Relaxed surfaces of Ga7Zn2As9 (Imm2)

Miller indices refer to the conventional cell with roughly a = 12.0 Å, b = 12.0 Å, c = 5.7 Å. A slab's termination, or an adsorbate's site, needn't be the most stable one. Unless it was free, the lattice is the bulk crystal's, which may come from another functional.

A (010) slab (18 As, 14 Ga and 4 Zn atoms), relaxed in r2SCAN with the first 12 atoms held:
36
Lattice="5.6726 0 0 0 11.947 0 0 0 23.9538" pbc="T T F"
As 1.419 0 10.97
Ga 2.848 2.004 10.967
As 1.412 3.983 10.982
Ga 2.837 5.974 10.984
As 1.412 7.964 10.982
Ga 2.848 9.943 10.967
Ga 5.656 0 12.97
As 4.253 2.012 12.97
Zn 0.003 3.999 12.97
As 4.243 5.974 12.97
Zn 0.003 7.948 12.97
As 4.253 9.935 12.97
As 1.222 4.06 6.676
As 1.222 7.887 6.676
As 1.724 0 7.115
Zn 2.524 2.225 7.369
Ga 2.461 5.974 7.403
Zn 2.524 9.722 7.369
Ga 0.072 0 8.901
Ga 0.11 4.002 8.863
Ga 0.11 7.945 8.863
As 4.308 1.996 8.981
As 4.287 5.974 8.995
As 4.308 9.951 8.981
As 1.458 0 14.94
As 1.48 3.989 14.916
As 1.48 7.958 14.916
Ga 2.902 2 15.04
Ga 2.902 9.947 15.04
Ga 2.921 5.974 15.053
Ga 5.305 0 16.525
Ga 5.358 3.982 16.506
Ga 5.358 7.965 16.506
As 4.139 2 17.179
As 4.175 5.974 17.181
As 4.139 9.947 17.179

A (100) slab (18 As, 14 Ga and 4 Zn atoms), relaxed in r2SCAN:
36
Lattice="5.6726 0 0 0 12 0 0 0 23.9382" pbc="T T F"
As 4.377 0 6.739
As 4.214 3.961 6.803
As 4.214 8.039 6.803
Zn 3.108 6 7.392
Ga 3.148 1.936 7.451
Ga 3.148 10.064 7.451
Ga 5.56 4.01 8.837
Ga 5.56 7.99 8.837
Ga 5.558 0 8.916
As 1.324 2.001 9.04
As 1.311 6 9.022
As 1.324 9.999 9.04
As 4.207 4.019 10.929
As 4.207 7.981 10.929
As 4.21 0 10.977
Ga 2.799 2.008 11.035
Zn 2.775 6 10.969
Ga 2.799 9.992 11.035
Ga 5.635 3.992 12.904
Ga 5.635 8.008 12.904
Zn 5.611 0 12.97
As 1.37 1.981 13.009
As 1.374 6 12.961
As 1.37 10.019 13.009
As 4.147 0 14.917
As 4.16 3.999 14.898
As 4.16 8.001 14.898
Ga 2.722 6 15.022
Ga 2.724 1.99 15.101
Ga 2.724 10.01 15.101
Zn 0.272 0 16.547
Ga 0.311 4.064 16.487
Ga 0.311 7.936 16.487
As 1.378 2.039 17.135
As 1.378 9.961 17.135
As 1.541 6 17.199

A (332) slab (54 As, 42 Ga and 12 Zn atoms), relaxed in r2SCAN with the first 36 atoms held:
108
Lattice="12.0035 0 0 -0.0528 16.9331 0 0 0 23.9711" pbc="T T F"
As 1.975 1.407 10.973
As 5.977 1.398 10.984
As 9.99 1.414 10.993
Zn 3.953 5.62 10.977
Ga 7.952 5.62 10.987
Ga 11.972 5.622 10.99
As 1.969 7.034 10.984
As 5.95 7.028 10.972
As 9.96 7.043 10.984
Ga 3.939 11.286 10.977
Ga 7.943 11.288 10.996
Zn 11.954 11.288 10.994
As 1.949 12.687 10.975
As 5.941 12.695 10.972
As 9.954 12.679 10.985
Ga 3.912 16.914 10.983
Ga 7.942 16.921 10.971
Ga 11.93 16.927 10.999
Ga 1.955 2.813 12.977
Ga 5.959 2.815 12.997
Zn 9.97 2.815 12.994
As 3.957 4.222 12.973
As 7.97 4.207 12.985
As 11.969 4.214 12.975
Ga 1.928 8.441 12.984
Ga 5.957 8.448 12.972
Ga 9.946 8.454 13
As 3.94 9.859 12.985
As 7.953 9.874 12.994
As 11.942 9.867 12.973
Zn 1.916 14.08 12.978
Ga 5.915 14.081 12.987
Ga 9.936 14.082 12.991
As 3.913 15.488 12.972
As 7.923 15.503 12.984
As 11.935 15.495 12.985
As 1.965 1.457 6.659
As 10.042 7.18 6.729
As 1.806 12.9 6.701
As 5.97 1.528 6.761
As 9.984 1.557 6.753
As 1.96 7.172 6.754
As 9.929 12.875 6.758
As 5.95 6.924 6.971
As 5.875 12.416 7.057
Zn 3.639 11.571 7.334
Ga 3.947 0.343 7.421
Ga 11.987 0.348 7.412
Ga 7.99 0.372 7.438
Zn 8.117 5.975 7.38
Ga 11.981 5.98 7.441
Ga 8.048 11.585 7.441
Ga 11.906 11.644 7.427
Ga 3.845 5.908 7.497
Zn 1.954 2.661 8.806
Ga 5.962 2.765 8.887
Ga 9.979 2.765 8.908
Ga 1.942 8.398 8.906
Ga 5.957 8.386 8.913
Ga 10.023 8.353 8.874
Ga 1.933 14.011 8.896
Zn 5.925 14.008 8.878
Ga 9.909 14.067 8.942
As 0.002 4.156 9.009
As 7.96 4.194 9.01
As 3.975 9.84 9
As 7.994 9.777 9.037
As 11.965 9.849 9.021
As 3.939 15.454 9.003
As 7.891 15.467 8.994
As 11.935 15.471 9.028
As 3.932 4.109 9.071
As 9.939 1.298 14.912
As 1.9 6.954 14.931
As 1.933 12.574 14.887
As 1.932 1.351 14.979
As 5.967 1.367 14.957
Ga 7.936 5.599 15.019
As 5.906 6.99 14.957
As 9.97 6.967 14.959
As 5.961 12.63 14.976
As 9.952 12.635 14.957
Ga 3.896 16.86 15.045
Ga 3.903 5.526 15.079
Zn 11.931 5.485 15.132
Ga 3.96 11.214 15.067
Ga 11.927 11.176 15.072
Ga 7.878 16.82 15.107
Ga 11.893 16.824 15.051
Zn 7.937 11.159 15.16
Ga 10.064 3.088 16.514
Ga 1.915 8.785 16.509
Ga 1.979 14.361 16.469
Ga 5.831 14.459 16.536
Zn 5.694 3.134 16.595
Ga 1.877 3.176 16.585
Ga 5.967 8.807 16.558
Ga 9.896 8.783 16.55
Zn 9.599 14.386 16.586
As 7.906 4.054 16.897
As 11.833 15.286 16.944
As 3.929 9.959 17.186
As 11.92 9.955 17.215
As 3.845 15.658 17.214
As 11.915 4.312 17.32
As 3.822 4.402 17.258
As 7.934 9.936 17.306
As 7.756 15.677 17.272
